Relaxed point defects in Hf7ZrO16 (P-1)

Each is one defect in a periodic cell, named by the atoms that it adds and removes. Nearby atoms may have rearranged, and its site needn't be the most stable one. Unless it was free, the lattice is the bulk crystal's, which may come from another functional.

I in place of one Zr atom (Hf28IO64Zr3, charge +3), loosely relaxed in r2SCAN:
96
Lattice="5.1109 -3.9382 -7.9499 -6.3198 -8.2262 0.003 -5.5709 4.271 -7.9427" pbc="T T T"
O -1.156 -1.179 -15.063
O -4.448 -5.258 -14.96
O -7.039 -5.952 -13.994
O -3.58 -1.942 -13.972
Hf -3.543 -3.98 -13.623
Hf -0.445 0.108 -13.629
O -2.493 -5.721 -13.014
O 0.637 -1.62 -13.029
Hf -3.342 -0.979 -12.182
Hf -6.636 -5.049 -12.117
O -5.676 -7.072 -12.015
O -4.553 -4.747 -11.864
O -2.444 -3.016 -11.938
O -1.326 -0.685 -11.797
Hf -3.587 -6.806 -11.679
Hf -0.375 -2.726 -11.654
O -1.636 -7.477 -11.07
O 1.55 -3.365 -11.05
O -6.997 -3.337 -11.068
O -3.872 0.731 -11.144
O -7.665 -6.114 -10.8
O -4.453 -1.995 -10.806
Hf -6.532 -7.83 -10.203
Hf -3.374 -3.718 -10.167
O -6.496 0.051 -10.072
O -4.346 -8.182 -10.043
O -9.657 -4.074 -10.037
O -1.068 -4.127 -9.958
Hf -0.869 -6.205 -9.76
O -3.078 -5.805 -9.842
O 0.07 -1.689 -9.797
Zr -6.188 -2.054 -9.676
Zr 2.321 -2.061 -9.668
Hf -3.067 2.012 -9.695
O 0.217 -7.847 -9.068
O -5.101 -3.808 -9.08
O -1.959 0.302 -9.119
O 3.476 -3.758 -9.032
O -5.804 -6.529 -8.797
O -2.604 -2.457 -8.773
Hf -3.911 -7.138 -8.218
Hf -9.141 -3.039 -8.184
Hf -0.625 -2.964 -8.249
Hf -5.983 1.054 -8.221
O -8.231 -5.09 -8.095
O -5.044 -0.983 -8.062
O -2.849 -9.114 -8.043
O -3.907 1.303 -7.873
O 0.272 -5.227 -7.793
O 1.44 -2.869 -7.835
O -7.073 -2.802 -7.807
Hf -0.754 -9 -7.718
O -1.753 -6.747 -7.721
Hf -6.161 -4.835 -7.679
Hf -2.977 -0.734 -7.695
Hf 2.484 -4.859 -7.603
O -4.201 -5.464 -7.071
O -1.033 -1.383 -7.091
O -4.893 -8.253 -6.84
O -1.722 -4.176 -6.813
O -10.19 -4.075 -6.81
O -7.004 -0.028 -6.841
I -0.819 -5.771 -6.302
Hf -3.732 -9.919 -6.222
Zr -9.086 -5.845 -6.233
Hf -5.922 -1.719 -6.23
O -6.868 -6.235 -6.075
O -3.723 -2.13 -6.08
O -0.224 -7.546 -5.919
O -2.47 0.262 -5.859
O -5.656 -3.812 -5.827
O 2.959 -3.752 -5.832
Hf -3.554 -4.146 -5.659
Hf -0.265 -0.096 -5.693
O -2.289 -5.915 -5.164
O 0.84 -1.852 -5.138
O 0.114 -4.772 -5.021
O -2.992 -8.643 -4.828
O -8.311 -4.543 -4.838
O -5.136 -0.441 -4.844
Hf -6.399 -5.221 -4.253
Hf -3.209 -1.077 -4.255
O -5.445 -7.268 -4.093
O -2.287 -3.148 -4.106
O -4.259 -4.993 -3.895
O -1.118 -0.853 -3.855
Hf -0.207 -2.833 -3.701
Hf -3.393 -7.038 -3.632
O -7.407 -6.283 -2.862
O -4.264 -2.162 -2.865
Hf -6.303 -7.983 -2.247
Hf -3.128 -3.849 -2.234
O -2.87 -5.929 -1.856
O 0.327 -1.847 -1.929
O -5.509 -6.659 -0.882
O -2.369 -2.567 -0.862

I in place of one Zr atom (Hf28IO64Zr3, charge +1), loosely relaxed in r2SCAN:
96
Lattice="5.1109 -3.9382 -7.9499 -6.3198 -8.2262 0.003 -5.5709 4.271 -7.9427" pbc="T T T"
O -4.375 -5.336 -15.04
O -1.223 -1.214 -15.032
O -7.106 -6.08 -14.023
O -3.798 -1.949 -14.006
Hf -3.645 -4.031 -13.636
Hf -0.472 0.077 -13.649
O -2.508 -5.735 -13.027
O 0.647 -1.629 -13.03
Hf -6.578 -5.044 -12.204
Hf -3.382 -0.944 -12.205
O -5.649 -7.072 -12.041
O -2.477 -2.974 -12.019
O -4.493 -4.789 -11.783
O -1.34 -0.673 -11.813
Hf -0.402 -2.72 -11.673
Hf -3.557 -6.81 -11.649
O -6.975 -3.375 -11.063
O -3.84 0.736 -11.086
O -1.619 -7.478 -11.042
O 1.529 -3.373 -11.046
O -7.663 -6.123 -10.827
O -4.472 -1.995 -10.832
Hf -6.524 -7.796 -10.215
Hf -3.359 -3.713 -10.205
O -9.643 -4.095 -10.062
O -1.145 -4.089 -10.063
O -6.493 0.046 -10.058
O -4.321 -8.176 -10.044
O -3.056 -5.79 -9.816
O 0.075 -1.676 -9.827
Hf -0.854 -6.177 -9.681
Zr -6.19 -2.068 -9.678
Zr 2.318 -2.049 -9.672
Hf -3.038 2.017 -9.689
O -5.059 -3.792 -9.057
O -1.917 0.312 -9.085
O 0.271 -7.859 -9.049
O 3.453 -3.769 -9.047
O -5.765 -6.513 -8.817
O -2.594 -2.451 -8.783
Hf -0.606 -2.999 -8.295
Hf -3.836 -7.162 -8.213
Hf -9.15 -3.061 -8.211
Hf -5.995 1.05 -8.211
O -8.206 -5.105 -8.09
O 0.293 -5.016 -8.097
O -5.044 -0.984 -8.053
O -2.854 -9.173 -8.045
O -3.901 1.288 -7.865
O -1.747 -6.887 -7.823
O -7.062 -2.822 -7.824
O 1.454 -2.78 -7.822
Hf -0.754 -8.953 -7.661
Hf -6.128 -4.847 -7.686
Hf 2.401 -4.847 -7.664
Hf -2.958 -0.745 -7.69
O -1.015 -1.413 -7.075
O -4.164 -5.481 -7.049
O -4.875 -8.242 -6.838
O -1.681 -4.164 -6.791
O -10.207 -4.125 -6.841
O -7.047 -0.028 -6.849
Hf -3.73 -9.945 -6.232
Zr -9.072 -5.849 -6.233
I -0.705 -5.701 -6.196
Hf -5.94 -1.713 -6.238
O -6.848 -6.235 -6.07
O -3.717 -2.129 -6.08
O -2.457 0.259 -5.86
O -0.252 -8.039 -5.822
O -5.643 -3.811 -5.836
O 2.879 -3.806 -5.846
Hf -3.532 -4.147 -5.651
Hf -0.248 -0.104 -5.697
O -2.25 -5.846 -5.077
O 0.873 -1.805 -5.086
O -2.962 -8.63 -4.87
O 0.142 -4.545 -4.908
O -5.139 -0.431 -4.869
O -8.3 -4.541 -4.84
Hf -6.385 -5.205 -4.242
Hf -3.214 -1.08 -4.245
O -5.428 -7.253 -4.085
O -2.274 -3.128 -4.102
O -4.268 -4.97 -3.887
O -1.122 -0.836 -3.853
Hf -3.362 -7.047 -3.663
Hf -0.194 -2.815 -3.675
O -7.41 -6.283 -2.871
O -4.272 -2.177 -2.887
Hf -6.292 -7.97 -2.239
Hf -3.136 -3.856 -2.24
O -2.852 -5.949 -1.891
O 0.33 -1.829 -1.887
O -5.513 -6.675 -0.881
O -2.362 -2.56 -0.886

I in place of one Zr atom (Hf28IO64Zr3, charge -1), loosely relaxed in r2SCAN:
96
Lattice="5.1109 -3.9382 -7.9499 -6.3198 -8.2262 0.003 -5.5709 4.271 -7.9427" pbc="T T T"
O -4.369 -5.359 -15.067
O -1.251 -1.243 -15.017
O -7.122 -6.112 -14.011
O -3.842 -1.983 -14.003
Hf -3.62 -4.092 -13.656
Hf -0.492 0.055 -13.659
O -2.504 -5.745 -13.033
O 0.637 -1.626 -13.011
Hf -6.601 -5.087 -12.19
Hf -3.374 -0.886 -12.163
O -5.648 -7.075 -12.025
O -2.489 -2.953 -12.034
O -4.504 -4.771 -11.802
O -1.346 -0.658 -11.79
Hf -3.547 -6.804 -11.624
Hf -0.415 -2.721 -11.631
O -1.626 -7.459 -11.05
O -6.983 -3.416 -11.033
O 1.515 -3.383 -11.048
O -3.812 0.751 -11.01
O -7.678 -6.139 -10.825
O -4.455 -1.948 -10.787
Hf -6.512 -7.813 -10.193
Hf -3.346 -3.686 -10.203
O -9.652 -4.111 -10.051
O -1.195 -4.073 -10.075
O -6.488 0.031 -10.085
O -4.307 -8.181 -10.038
O -3.081 -5.765 -9.82
O 0.087 -1.668 -9.821
Zr -6.19 -2.078 -9.675
Hf -3.035 2.036 -9.651
Hf -0.842 -6.158 -9.601
Zr 2.271 -2.07 -9.642
O 0.305 -7.9 -9.078
O 3.411 -3.796 -9.053
O -5.038 -3.774 -9.033
O -1.885 0.361 -9.036
O -2.577 -2.343 -8.879
O -5.764 -6.496 -8.843
O 0.367 -5.013 -8.301
Hf -3.804 -7.175 -8.214
Hf -9.147 -3.075 -8.214
Hf -0.672 -3.114 -8.188
Hf -6.009 1.054 -8.221
O -8.204 -5.101 -8.069
O -5.051 -0.977 -8.055
O -2.894 -9.284 -8.038
O -1.779 -7.072 -7.995
O -7.062 -2.824 -7.823
O 1.423 -2.787 -7.76
O -3.91 1.293 -7.849
Hf -0.8 -8.964 -7.749
Hf -6.111 -4.856 -7.676
Hf 2.307 -4.859 -7.685
Hf -2.944 -0.741 -7.687
O -1.011 -1.38 -7.056
O -4.2 -5.533 -7.047
O -1.85 -4.015 -6.913
O -7.049 -0.041 -6.853
O -4.87 -8.249 -6.844
O -10.226 -4.137 -6.85
Hf -3.741 -9.969 -6.218
Zr -9.075 -5.848 -6.207
Hf -5.909 -1.726 -6.24
O -6.849 -6.225 -6.062
O -3.734 -2.086 -6.081
O -0.269 -8.152 -5.907
O -5.625 -3.805 -5.857
O 2.884 -3.832 -5.837
O -2.464 0.286 -5.844
Hf -3.423 -4.158 -5.747
Hf -0.242 -0.09 -5.701
I -0.479 -6.032 -5.554
O -2.354 -5.826 -4.969
O 0.313 -4.287 -4.986
O 0.919 -1.709 -5.004
O -2.94 -8.618 -4.879
O -5.165 -0.422 -4.858
O -8.308 -4.524 -4.842
Hf -6.369 -5.175 -4.226
Hf -3.233 -1.093 -4.244
O -5.447 -7.241 -4.064
O -2.253 -3.114 -4.119
O -4.304 -4.956 -3.854
O -1.139 -0.822 -3.851
Hf -3.398 -7.039 -3.653
Hf -0.189 -2.8 -3.682
O -7.434 -6.27 -2.859
O -4.281 -2.205 -2.923
Hf -3.146 -3.869 -2.289
Hf -6.336 -7.98 -2.247
O -2.851 -5.969 -1.882
O 0.314 -1.823 -1.862
O -5.522 -6.705 -0.903
O -2.362 -2.58 -0.902

I in place of one Zr atom (Hf28IO64Zr3, atomic moments summing to 0.8 μB), loosely relaxed in r2SCAN:
96
Lattice="5.1109 -3.9382 -7.9499 -6.3198 -8.2262 0.003 -5.5709 4.271 -7.9427" pbc="T T T"
O -4.386 -5.355 -15.04
O -1.251 -1.24 -15.009
O -7.11 -6.094 -14.013
O -3.871 -1.963 -13.989
Hf -0.48 0.063 -13.652
Hf -3.633 -4.071 -13.642
O -2.504 -5.74 -13.027
O 0.643 -1.627 -13.012
Hf -6.598 -5.069 -12.19
Hf -3.371 -0.907 -12.173
O -5.651 -7.078 -12.028
O -2.482 -2.96 -12.032
O -4.502 -4.787 -11.797
O -1.34 -0.665 -11.794
Hf -3.55 -6.811 -11.633
Hf -0.409 -2.724 -11.642
O -6.971 -3.38 -11.068
O -1.624 -7.471 -11.04
O 1.518 -3.385 -11.041
O -3.824 0.745 -11.036
O -7.667 -6.128 -10.816
O -4.487 -1.983 -10.846
Hf -6.516 -7.812 -10.195
Hf -3.36 -3.704 -10.209
O -9.649 -4.106 -10.053
O -1.183 -4.08 -10.066
O -6.49 0.039 -10.069
O -4.314 -8.179 -10.037
O -3.072 -5.775 -9.817
O 0.078 -1.678 -9.814
Zr -6.196 -2.069 -9.677
Zr 2.285 -2.059 -9.652
Hf -3.035 2.028 -9.662
Hf -0.846 -6.166 -9.624
O 0.295 -7.89 -9.062
O -5.059 -3.782 -9.056
O -1.905 0.33 -9.059
O 3.429 -3.782 -9.045
O -5.766 -6.509 -8.825
O -2.602 -2.419 -8.812
Hf -3.812 -7.171 -8.211
O 0.356 -5.019 -8.248
Hf -9.152 -3.069 -8.209
Hf -0.65 -3.092 -8.21
Hf -6.004 1.05 -8.21
O -8.206 -5.104 -8.075
O -5.05 -0.983 -8.055
O -2.885 -9.25 -8.039
O -1.763 -7.016 -7.922
O -3.907 1.289 -7.851
O -7.067 -2.824 -7.823
O 1.429 -2.784 -7.779
Hf -0.79 -8.964 -7.712
Hf -6.116 -4.854 -7.679
Hf 2.349 -4.848 -7.687
Hf -2.95 -0.749 -7.683
O -4.174 -5.495 -7.064
O -1.011 -1.389 -7.07
O -7.058 -0.038 -6.85
O -4.868 -8.24 -6.832
O -10.223 -4.137 -6.849
O -1.715 -4.085 -6.78
Hf -3.739 -9.96 -6.22
Zr -9.075 -5.852 -6.214
Hf -5.923 -1.722 -6.236
O -6.848 -6.23 -6.064
O -3.723 -2.108 -6.078
O -0.265 -8.079 -5.866
I -0.584 -5.87 -5.884
O -5.633 -3.806 -5.849
O 2.881 -3.823 -5.839
O -2.462 0.272 -5.849
Hf -3.465 -4.153 -5.703
Hf -0.246 -0.097 -5.7
O -2.335 -5.86 -5.038
O 0.893 -1.752 -5.037
O -2.956 -8.636 -4.863
O 0.264 -4.384 -4.939
O -5.153 -0.425 -4.863
O -8.303 -4.529 -4.844
Hf -6.375 -5.186 -4.23
Hf -3.228 -1.089 -4.239
O -5.439 -7.244 -4.068
O -2.26 -3.12 -4.101
O -4.278 -4.958 -3.881
O -1.133 -0.826 -3.846
Hf -3.382 -7.046 -3.655
Hf -0.198 -2.797 -3.667
O -7.429 -6.276 -2.866
O -4.283 -2.201 -2.909
Hf -3.145 -3.863 -2.262
Hf -6.319 -7.971 -2.243
O -2.851 -5.963 -1.884
O 0.319 -1.822 -1.864
O -5.519 -6.689 -0.896
O -2.359 -2.57 -0.894

I in place of one Zr atom (Hf28IO64Zr3, charge +2, atomic moments summing to 0.9 μB), loosely relaxed in r2SCAN:
96
Lattice="5.1109 -3.9382 -7.9499 -6.3198 -8.2262 0.003 -5.5709 4.271 -7.9427" pbc="T T T"
O -4.413 -5.33 -14.996
O -1.23 -1.224 -15.015
O -7.087 -6.046 -14.017
O -3.855 -1.952 -14.007
Hf -3.607 -4.038 -13.628
Hf -0.462 0.087 -13.639
O -2.499 -5.737 -13.017
O 0.645 -1.624 -13.025
Hf -6.603 -5.049 -12.176
Hf -3.382 -0.938 -12.193
O -5.659 -7.074 -12.035
O -2.473 -2.977 -12.021
O -4.511 -4.786 -11.806
O -1.342 -0.675 -11.807
Hf -3.567 -6.819 -11.654
Hf -0.394 -2.722 -11.67
O -6.977 -3.371 -11.062
O -3.849 0.73 -11.091
O -1.621 -7.483 -11.045
O 1.535 -3.371 -11.046
O -7.667 -6.121 -10.823
O -4.47 -1.998 -10.833
Hf -6.529 -7.807 -10.209
Hf -3.364 -3.714 -10.199
O -9.644 -4.091 -10.061
O -6.495 0.049 -10.063
O -4.327 -8.175 -10.046
O -1.12 -4.1 -10.038
O -3.055 -5.798 -9.817
O 0.073 -1.679 -9.819
Hf -0.856 -6.186 -9.717
Zr -6.19 -2.064 -9.675
Zr 2.323 -2.046 -9.682
Hf -3.047 2.019 -9.685
O 0.258 -7.855 -9.051
O -5.063 -3.794 -9.062
O -1.925 0.315 -9.088
O 3.469 -3.762 -9.043
O -5.77 -6.514 -8.814
O -2.595 -2.448 -8.789
Hf -0.618 -2.987 -8.277
Hf -3.859 -7.148 -8.211
Hf -9.147 -3.064 -8.206
Hf -5.99 1.048 -8.216
O -2.846 -9.143 -8.053
O -8.214 -5.1 -8.092
O -5.048 -0.983 -8.055
O 0.277 -5.077 -8
O -3.907 1.292 -7.864
O -1.716 -6.839 -7.758
O -7.066 -2.818 -7.817
O 1.454 -2.81 -7.837
Hf -0.76 -8.979 -7.693
Hf -6.134 -4.843 -7.682
Hf 2.442 -4.838 -7.666
Hf -2.966 -0.741 -7.69
O -4.172 -5.484 -7.052
O -1.022 -1.41 -7.076
O -4.882 -8.252 -6.849
O -1.685 -4.183 -6.81
O -10.211 -4.12 -6.842
O -7.044 -0.028 -6.845
Hf -3.731 -9.937 -6.233
Zr -9.078 -5.852 -6.231
I -0.694 -5.736 -6.246
Hf -5.93 -1.721 -6.234
O -6.851 -6.235 -6.076
O -3.713 -2.131 -6.083
O -2.459 0.26 -5.859
O -0.262 -7.923 -5.847
O -5.636 -3.813 -5.834
O 2.898 -3.8 -5.846
Hf -3.51 -4.153 -5.662
Hf -0.25 -0.1 -5.698
O -2.232 -5.866 -5.095
O 0.875 -1.811 -5.096
O -2.964 -8.629 -4.869
O 0.16 -4.565 -4.947
O -5.136 -0.435 -4.865
O -8.299 -4.542 -4.843
Hf -6.378 -5.209 -4.253
Hf -3.209 -1.076 -4.25
O -5.425 -7.254 -4.094
O -2.276 -3.127 -4.102
O -4.25 -4.978 -3.895
O -1.116 -0.84 -3.856
Hf -3.359 -7.039 -3.663
Hf -0.199 -2.824 -3.69
O -7.403 -6.283 -2.876
O -4.268 -2.167 -2.874
Hf -6.288 -7.976 -2.252
Hf -3.131 -3.858 -2.243
O -2.854 -5.946 -1.876
O 0.327 -1.835 -1.896
O -5.506 -6.673 -0.891
O -2.366 -2.561 -0.879

I in place of one Zr atom (Hf28IO64Zr3, charge +3), loosely relaxed in HSE06:
96
Lattice="5.1109 -3.9382 -7.9499 -6.3198 -8.2262 0.003 -5.5709 4.271 -7.9427" pbc="T T T"
O -1.15 -1.167 -15.08
O -4.45 -5.25 -14.966
O -7.03 -5.94 -13.984
O -3.541 -1.939 -13.961
Hf -3.54 -3.98 -13.627
Hf -0.442 0.105 -13.629
O -2.502 -5.724 -13.03
O 0.629 -1.626 -13.045
Hf -3.342 -0.981 -12.177
Hf -6.639 -5.051 -12.107
O -5.681 -7.074 -12.003
O -4.554 -4.749 -11.877
O -2.443 -3.018 -11.93
O -1.323 -0.689 -11.802
Hf -3.586 -6.805 -11.684
Hf -0.369 -2.726 -11.658
O -3.874 0.736 -11.154
O -1.635 -7.466 -11.083
O 1.552 -3.354 -11.062
O -6.994 -3.327 -11.078
O -7.659 -6.112 -10.784
O -4.45 -1.995 -10.801
Hf -6.533 -7.83 -10.198
Hf -3.374 -3.714 -10.164
O -6.498 0.05 -10.07
O -4.349 -8.184 -10.032
O -9.659 -4.071 -10.03
O -3.079 -5.806 -9.853
O -1.069 -4.127 -9.949
Hf -0.869 -6.205 -9.765
O 0.074 -1.694 -9.801
Zr -6.185 -2.057 -9.679
Zr 2.324 -2.068 -9.666
Hf -3.068 2.009 -9.695
O 0.207 -7.849 -9.078
O -5.108 -3.808 -9.09
O -1.965 0.3 -9.126
O 3.462 -3.765 -9.049
O -5.806 -6.534 -8.789
O -2.603 -2.458 -8.768
Hf -0.624 -2.96 -8.252
Hf -3.916 -7.14 -8.216
Hf -9.143 -3.039 -8.181
Hf -5.986 1.054 -8.224
O -8.235 -5.088 -8.083
O -5.046 -0.983 -8.062
O -2.851 -9.117 -8.035
O -3.905 1.301 -7.879
O 0.264 -5.235 -7.767
O 1.442 -2.871 -7.842
O -7.069 -2.803 -7.818
Hf -0.75 -9 -7.715
O -1.755 -6.73 -7.72
Hf -6.159 -4.837 -7.681
Hf -2.976 -0.734 -7.695
Hf 2.488 -4.86 -7.598
O -4.201 -5.455 -7.081
O -1.031 -1.372 -7.103
O -4.884 -8.243 -6.825
O -1.719 -4.179 -6.806
O -10.178 -4.073 -6.794
O -6.995 -0.027 -6.835
I -0.834 -5.765 -6.313
Hf -3.731 -9.914 -6.219
Zr -9.087 -5.843 -6.232
Hf -5.923 -1.717 -6.232
O -6.874 -6.233 -6.067
O -3.73 -2.13 -6.074
O -0.217 -7.507 -5.946
O -2.47 0.261 -5.863
O -5.654 -3.816 -5.834
O 2.972 -3.749 -5.839
Hf -3.559 -4.149 -5.659
Hf -0.263 -0.1 -5.691
O -2.285 -5.918 -5.179
O 0.834 -1.854 -5.146
O 0.106 -4.799 -5.037
O -2.992 -8.651 -4.812
O -8.317 -4.557 -4.825
O -5.14 -0.45 -4.833
Hf -3.213 -1.076 -4.254
Hf -6.406 -5.223 -4.25
O -5.451 -7.269 -4.082
O -2.292 -3.149 -4.102
O -4.26 -4.998 -3.902
O -1.116 -0.858 -3.86
Hf -0.207 -2.837 -3.706
Hf -3.391 -7.041 -3.627
O -4.258 -2.158 -2.854
O -7.402 -6.277 -2.846
Hf -6.307 -7.982 -2.245
Hf -3.13 -3.847 -2.233
O -2.866 -5.933 -1.862
O 0.328 -1.85 -1.937
O -5.514 -6.669 -0.865
O -2.37 -2.576 -0.85

I in place of one Zr atom (Hf28IO64Zr3, charge +2, atomic moments summing to 0.9 μB), loosely relaxed in HSE06:
96
Lattice="5.1109 -3.9382 -7.9499 -6.3198 -8.2262 0.003 -5.5709 4.271 -7.9427" pbc="T T T"
O -4.41 -5.314 -15.006
O -1.208 -1.203 -15.042
O -7.08 -6.032 -14.007
O -3.781 -1.949 -13.993
Hf -3.601 -4.021 -13.63
Hf -0.457 0.088 -13.639
O -2.507 -5.739 -13.032
O 0.638 -1.63 -13.042
Hf -6.604 -5.041 -12.171
Hf -3.378 -0.954 -12.199
O -5.663 -7.071 -12.026
O -2.467 -2.984 -11.994
O -4.51 -4.784 -11.819
O -1.336 -0.681 -11.816
Hf -3.566 -6.816 -11.662
Hf -0.388 -2.722 -11.669
O -1.619 -7.471 -11.063
O -6.98 -3.355 -11.069
O 1.542 -3.357 -11.059
O -3.849 0.739 -11.116
O -7.653 -6.112 -10.808
O -4.46 -1.994 -10.816
Hf -6.529 -7.807 -10.21
Hf -3.366 -3.712 -10.194
O -9.648 -4.083 -10.053
O -6.497 0.048 -10.058
O -4.333 -8.179 -10.039
O -1.114 -4.102 -10.019
O -3.054 -5.803 -9.83
O 0.075 -1.686 -9.82
Hf -0.857 -6.19 -9.723
Zr -6.185 -2.066 -9.678
Zr 2.325 -2.053 -9.679
Hf -3.046 2.013 -9.693
O 0.24 -7.86 -9.067
O -5.078 -3.797 -9.077
O 3.455 -3.767 -9.057
O -1.936 0.309 -9.104
O -5.776 -6.526 -8.802
O -2.596 -2.457 -8.777
Hf -0.616 -2.981 -8.275
Hf -3.869 -7.146 -8.212
Hf -9.148 -3.058 -8.202
Hf -5.991 1.048 -8.218
O -8.22 -5.099 -8.082
O -5.049 -0.983 -8.052
O -2.844 -9.13 -8.043
O 0.273 -5.083 -7.955
O -3.901 1.291 -7.874
O -1.717 -6.806 -7.76
O -7.061 -2.818 -7.827
O 1.46 -2.811 -7.845
Hf -0.75 -8.978 -7.688
Hf -6.137 -4.843 -7.685
Hf -2.964 -0.741 -7.693
Hf 2.448 -4.848 -7.646
O -4.18 -5.471 -7.068
O -1.021 -1.396 -7.09
O -4.873 -8.244 -6.832
O -1.688 -4.189 -6.804
O -10.194 -4.113 -6.823
O -7.027 -0.024 -6.834
I -0.726 -5.738 -6.261
Hf -3.73 -9.93 -6.23
Zr -9.08 -5.848 -6.234
Hf -5.933 -1.718 -6.235
O -6.861 -6.234 -6.068
O -3.719 -2.131 -6.074
O -0.257 -7.89 -5.859
O 2.915 -3.792 -5.851
O -2.459 0.258 -5.867
O -5.637 -3.817 -5.841
Hf -3.523 -4.156 -5.661
Hf -0.25 -0.103 -5.697
O -2.25 -5.891 -5.139
O 0.86 -1.821 -5.116
O 0.135 -4.608 -4.955
O -5.139 -0.445 -4.851
O -2.974 -8.646 -4.843
O -8.305 -4.556 -4.831
Hf -6.388 -5.213 -4.252
Hf -3.213 -1.077 -4.25
O -5.437 -7.257 -4.082
O -2.284 -3.132 -4.095
O -4.251 -4.989 -3.905
O -1.116 -0.85 -3.865
Hf -3.362 -7.043 -3.655
Hf -0.194 -2.83 -3.695
O -7.398 -6.278 -2.857
O -4.257 -2.16 -2.858
Hf -6.293 -7.977 -2.247
Hf -3.13 -3.853 -2.239
O -2.852 -5.944 -1.881
O 0.334 -1.84 -1.911
O -5.51 -6.684 -0.872
O -2.366 -2.574 -0.864

I in place of one Zr atom (Hf28IO64Zr3, charge +1), loosely relaxed in HSE06:
96
Lattice="5.1109 -3.9382 -7.9499 -6.3198 -8.2262 0.003 -5.5709 4.271 -7.9427" pbc="T T T"
O -4.37 -5.326 -15.057
O -1.222 -1.206 -15.046
O -7.11 -6.079 -14.015
O -3.799 -1.949 -13.999
Hf -0.472 0.076 -13.653
Hf -3.646 -4.036 -13.634
O -2.515 -5.741 -13.039
O 0.641 -1.632 -13.045
Hf -6.577 -5.039 -12.205
Hf -3.383 -0.944 -12.204
O -5.653 -7.071 -12.032
O -2.478 -2.97 -12.011
O -4.488 -4.791 -11.785
O -1.337 -0.675 -11.82
Hf -0.397 -2.718 -11.676
Hf -3.554 -6.81 -11.648
O -1.617 -7.469 -11.055
O -6.972 -3.367 -11.069
O 1.533 -3.361 -11.057
O -3.84 0.746 -11.097
O -7.653 -6.12 -10.812
O -4.464 -1.992 -10.82
Hf -6.522 -7.794 -10.211
Hf -3.357 -3.712 -10.203
O -9.643 -4.092 -10.057
O -1.144 -4.083 -10.059
O -6.492 0.046 -10.05
O -4.322 -8.179 -10.033
O -3.054 -5.792 -9.823
O 0.082 -1.679 -9.832
Hf -0.857 -6.177 -9.68
Zr -6.185 -2.07 -9.683
Zr 2.325 -2.054 -9.67
Hf -3.036 2.014 -9.689
O 0.266 -7.861 -9.06
O -5.068 -3.791 -9.07
O 3.443 -3.774 -9.06
O -1.923 0.309 -9.095
O -5.763 -6.52 -8.805
O -2.593 -2.453 -8.776
Hf -0.604 -2.995 -8.298
Hf -3.831 -7.159 -8.207
Hf -9.151 -3.06 -8.209
Hf -5.997 1.048 -8.209
O -8.21 -5.105 -8.078
O 0.287 -5.011 -8.084
O -2.857 -9.173 -8.04
O -5.047 -0.984 -8.05
O -3.898 1.288 -7.869
O -1.738 -6.885 -7.829
O -7.056 -2.822 -7.835
O 1.46 -2.776 -7.832
Hf -0.752 -8.955 -7.661
Hf -6.125 -4.847 -7.687
Hf 2.401 -4.845 -7.662
Hf -2.957 -0.746 -7.689
O -4.168 -5.471 -7.06
O -1.013 -1.4 -7.091
O -4.867 -8.238 -6.826
O -1.683 -4.156 -6.794
O -10.197 -4.122 -6.828
O -7.041 -0.024 -6.836
Hf -3.732 -9.943 -6.232
Zr -9.076 -5.844 -6.232
I -0.723 -5.685 -6.2
Hf -5.942 -1.709 -6.238
O -6.857 -6.233 -6.064
O -3.722 -2.127 -6.072
O 2.88 -3.808 -5.85
O -2.455 0.262 -5.866
O -0.247 -8.047 -5.828
O -5.643 -3.813 -5.84
Hf -3.531 -4.15 -5.653
Hf -0.246 -0.107 -5.698
O -2.263 -5.856 -5.094
O 0.865 -1.808 -5.097
O -2.964 -8.643 -4.854
O 0.139 -4.563 -4.904
O -5.14 -0.438 -4.857
O -8.306 -4.553 -4.828
Hf -6.392 -5.208 -4.24
Hf -3.216 -1.08 -4.243
O -5.433 -7.253 -4.076
O -2.281 -3.127 -4.096
O -4.268 -4.974 -3.896
O -1.118 -0.841 -3.859
Hf -3.358 -7.049 -3.66
Hf -0.196 -2.823 -3.684
O -7.405 -6.28 -2.856
O -4.264 -2.173 -2.872
Hf -6.293 -7.967 -2.235
Hf -3.133 -3.855 -2.24
O -2.845 -5.952 -1.895
O 0.332 -1.835 -1.898
O -5.513 -6.686 -0.868
O -2.364 -2.568 -0.872
